Relaxed structures: Im-3m K(110) on Fm-3m Ag(111)

4 cells of K(110) on 11 of Ag(111), with [1-10] along [2-31]; the film is strained by +3.1% and −3.3% in the plane and +0.6% along its normal. The learned potential PET-MAD placed the film on the substrate, for up to three pairs of terminations. DFT then relaxed up to 6 Å on each side of the interface, with the rest of the substrate held and the rest of the film rigid, and the same atoms of each slab alone.

The interface (Ag55K16), relaxed in r2SCAN+rVV10:
71
Lattice="-1.4434 7.5003 0 -10.1041 -2.5001 0 0 0 38.4" pbc="T T F"
Ag -10.103 -0.834 7.346
Ag -7.216 -0.834 7.346
Ag -4.329 -0.834 7.346
Ag -8.659 1.666 7.346
Ag -5.772 1.666 7.346
Ag -2.886 1.666 7.346
Ag -10.103 4.166 7.346
Ag -7.216 4.166 7.346
Ag -4.329 4.166 7.346
Ag -1.442 4.166 7.346
Ag -2.886 6.666 7.346
Ag -8.659 -0.004 9.705
Ag -5.773 -0.004 9.705
Ag -2.886 -0.004 9.705
Ag -10.103 2.496 9.705
Ag -7.216 2.496 9.705
Ag -4.329 2.496 9.705
Ag -1.442 2.496 9.705
Ag -8.659 4.996 9.705
Ag -5.773 4.996 9.705
Ag -2.886 4.996 9.705
Ag -1.442 7.497 9.705
Ag -8.661 -1.667 12.055
Ag -10.104 0.833 12.055
Ag -7.217 0.833 12.055
Ag -4.33 0.833 12.055
Ag -1.443 0.833 12.055
Ag -8.661 3.333 12.055
Ag -5.774 3.333 12.055
Ag -2.887 3.333 12.055
Ag -7.217 5.834 12.055
Ag -4.33 5.834 12.055
Ag -1.443 5.834 12.055
Ag -10.113 -0.819 14.384
Ag -7.199 -0.839 14.4
Ag -4.331 -0.809 14.419
Ag -8.661 1.686 14.409
Ag -5.792 1.663 14.405
Ag -2.872 1.665 14.414
Ag -10.104 4.169 14.401
Ag -7.216 4.169 14.415
Ag -4.324 4.176 14.374
Ag -1.439 4.17 14.429
Ag -2.894 6.667 14.413
Ag -10.095 -2.474 16.719
Ag -8.637 -0.02 16.685
Ag -4.342 2.502 16.682
Ag -5.735 5.002 16.727
Ag -2.872 -0.009 16.842
Ag -10.097 2.505 16.82
Ag -7.206 2.509 16.843
Ag -8.668 4.991 16.795
Ag -2.88 4.974 16.792
Ag -5.764 0.003 16.852
Ag -1.422 2.501 16.855
K -8.758 0.858 19.659
K -3.651 2.033 19.664
K -6.95 5.19 19.662
K -1.881 6.415 19.654
K -6.252 1.481 23.533
K -1.198 2.733 23.544
K -9.503 4.609 23.545
K -4.446 5.856 23.537
K -8.739 0.703 27.37
K -3.687 1.953 27.37
K -6.935 5.078 27.37
K -1.883 6.328 27.37
K -6.212 1.327 31.138
K -1.16 2.577 31.138
K -9.46 4.452 31.138
K -4.407 5.702 31.138

The strained slab of Im-3m K(110) alone (K16), relaxed in r2SCAN+rVV10:
16
Lattice="-1.4434 7.5003 0 -10.1041 -2.5001 0 0 0 25.6" pbc="T T F"
K -8.751 0.943 7.16
K -3.695 2.203 7.168
K -6.944 5.321 7.168
K -1.893 6.579 7.173
K -6.217 1.376 10.946
K -9.47 4.505 10.95
K -1.158 2.628 10.954
K -4.406 5.746 10.952
K -8.746 0.705 14.672
K -3.695 1.955 14.672
K -6.942 5.08 14.672
K -1.89 6.331 14.672
K -6.219 1.329 18.44
K -1.167 2.579 18.44
K -9.467 4.454 18.44
K -4.415 5.704 18.44
